Relaxed structures: Fm-3m NaCl(100) on F-43m AlP(110)

4 cells of NaCl(100) on 3 of AlP(110), with [001] along [001]; the film is strained by +4.4% and −1.6% in the plane and −0.3% along its normal. The learned potential PET-MAD placed the film on the substrate, for up to three pairs of terminations. DFT then relaxed up to 6 Å on each side of the interface, with the rest of the substrate held and the rest of the film rigid, and the same atoms of each slab alone.

The interface (30 Al, 28 Cl, 28 Na and 30 P atoms), relaxed in r2SCAN+rVV10:
116
Lattice="0 5.4636 0 -11.59 0 0 0 0 51.2" pbc="T T F"
P -7.732 1.223 6.841
P -3.868 1.223 6.841
P -0.005 1.223 6.841
Al -9.663 2.326 7.449
Al -5.799 2.326 7.449
Al -1.936 2.326 7.449
Al -7.728 0.003 8.863
Al -3.864 0.003 8.863
Al -0.001 0.003 8.863
P -9.66 4.099 8.958
P -5.797 4.099 8.958
P -1.934 4.099 8.958
P -7.727 1.342 10.856
P -3.863 1.342 10.856
P 0 1.342 10.856
Al -9.657 2.717 10.895
Al -5.794 2.717 10.895
Al -1.93 2.717 10.895
Al -7.727 0 12.803
Al -3.863 0 12.803
Al 0 0 12.803
P -9.658 4.098 12.803
P -5.795 4.098 12.803
P -1.932 4.098 12.803
P -7.727 1.366 14.735
P -3.863 1.366 14.735
P 0 1.366 14.735
Al -9.658 2.732 14.735
Al -5.795 2.732 14.735
Al -1.932 2.732 14.735
Al -7.727 0 16.666
Al -3.863 0 16.666
Al 0 0 16.666
P -9.658 4.098 16.666
P -5.795 4.098 16.666
P -1.932 4.098 16.666
P -7.727 1.366 18.598
P -3.863 1.366 18.598
P 0 1.366 18.598
Al -9.658 2.732 18.598
Al -5.795 2.732 18.598
Al -1.932 2.732 18.598
Al -3.862 0.005 20.543
P -5.792 4.084 20.541
P -1.934 4.087 20.534
Al -7.724 5.451 20.51
Al -0.002 5.455 20.512
P -9.658 4.076 20.556
P -7.71 1.376 22.449
P -0.018 1.391 22.444
P -3.855 1.373 22.491
Al -9.658 2.717 22.531
Al -5.761 2.753 22.524
Al -1.959 2.779 22.528
Al -7.71 5.058 23.942
Al -0.017 5.084 23.946
Al -3.864 5.319 24.292
P -9.663 3.97 24.544
P -5.776 3.975 24.525
P -1.941 3.992 24.531
Cl -3.964 0.84 26.442
Na -4.312 3.533 27.261
Na -10.17 3.542 27.552
Cl -10.192 0.82 27.661
Na -7.476 0.825 27.727
Na -1.347 0.811 27.656
Cl -7.213 3.549 27.803
Cl -1.467 3.536 27.896
Cl -4.365 3.551 30.335
Na -10.187 0.824 30.44
Cl -7.187 0.823 30.467
Cl -1.525 0.819 30.485
Cl -10.132 3.556 30.476
Na -7.261 3.555 30.482
Na -1.443 3.552 30.52
Na -4.343 0.82 30.556
Cl -10.152 0.822 33.25
Na -7.254 0.822 33.25
Cl -4.357 0.822 33.25
Na -1.459 0.822 33.25
Na -10.152 3.554 33.25
Cl -7.254 3.554 33.25
Na -4.357 3.554 33.25
Cl -1.459 3.554 33.25
Na -10.152 0.822 36.018
Cl -7.254 0.822 36.018
Na -4.357 0.822 36.018
Cl -1.459 0.822 36.018
Cl -10.152 3.554 36.018
Na -7.254 3.554 36.018
Cl -4.357 3.554 36.018
Na -1.459 3.554 36.018
Cl -10.152 0.822 38.786
Na -7.254 0.822 38.786
Cl -4.357 0.822 38.786
Na -1.459 0.822 38.786
Na -10.152 3.554 38.786
Cl -7.254 3.554 38.786
Na -4.357 3.554 38.786
Cl -1.459 3.554 38.786
Cl -7.254 0.824 41.543
Cl -1.459 0.824 41.543
Cl -10.152 3.555 41.543
Cl -4.357 3.555 41.543
Na -10.136 0.828 41.574
Na -4.341 0.828 41.574
Na -7.239 3.56 41.574
Na -1.444 3.56 41.574
Na -7.247 0.824 44.271
Na -1.452 0.824 44.271
Na -10.145 3.556 44.271
Na -4.35 3.556 44.271
Cl -10.146 0.823 44.375
Cl -4.351 0.823 44.375
Cl -7.248 3.554 44.375
Cl -1.454 3.554 44.375

The strained slab of Fm-3m NaCl(100) alone (28 Cl and 28 Na atoms), relaxed in r2SCAN+rVV10:
56
Lattice="0 5.4636 0 -11.59 0 0 0 0 30.24" pbc="T T F"
Cl -10.143 0.834 6.766
Cl -4.349 0.833 6.767
Cl -7.245 3.565 6.766
Cl -1.449 3.565 6.767
Na -7.235 0.834 6.873
Na -1.444 0.837 6.872
Na -10.151 3.569 6.871
Na -4.348 3.567 6.873
Na -10.139 0.836 9.554
Cl -7.25 0.833 9.593
Na -4.346 0.835 9.556
Cl -1.455 0.833 9.593
Cl -10.149 3.564 9.591
Na -7.245 3.567 9.555
Cl -4.355 3.565 9.594
Na -1.442 3.567 9.558
Cl -10.153 0.838 12.349
Na -7.256 0.838 12.349
Cl -4.358 0.838 12.349
Na -1.461 0.838 12.349
Na -10.153 3.57 12.349
Cl -7.256 3.57 12.349
Na -4.358 3.57 12.349
Cl -1.461 3.57 12.349
Na -10.153 0.838 15.117
Cl -7.256 0.838 15.117
Na -4.358 0.838 15.117
Cl -1.461 0.838 15.117
Cl -10.153 3.57 15.117
Na -7.256 3.57 15.117
Cl -4.358 3.57 15.117
Na -1.461 3.57 15.117
Cl -10.153 0.838 17.886
Na -7.256 0.838 17.886
Cl -4.358 0.838 17.886
Na -1.461 0.838 17.886
Na -10.153 3.57 17.886
Cl -7.256 3.57 17.886
Na -4.358 3.57 17.886
Cl -1.461 3.57 17.886
Cl -7.256 0.839 20.642
Cl -1.461 0.839 20.642
Cl -10.153 3.571 20.642
Cl -4.358 3.571 20.642
Na -10.138 0.844 20.673
Na -4.343 0.844 20.673
Na -7.241 3.576 20.673
Na -1.446 3.576 20.673
Na -7.249 0.84 23.37
Na -1.454 0.84 23.37
Na -10.147 3.571 23.37
Na -4.352 3.571 23.37
Cl -10.148 0.838 23.474
Cl -4.353 0.838 23.474
Cl -7.25 3.57 23.474
Cl -1.455 3.57 23.474
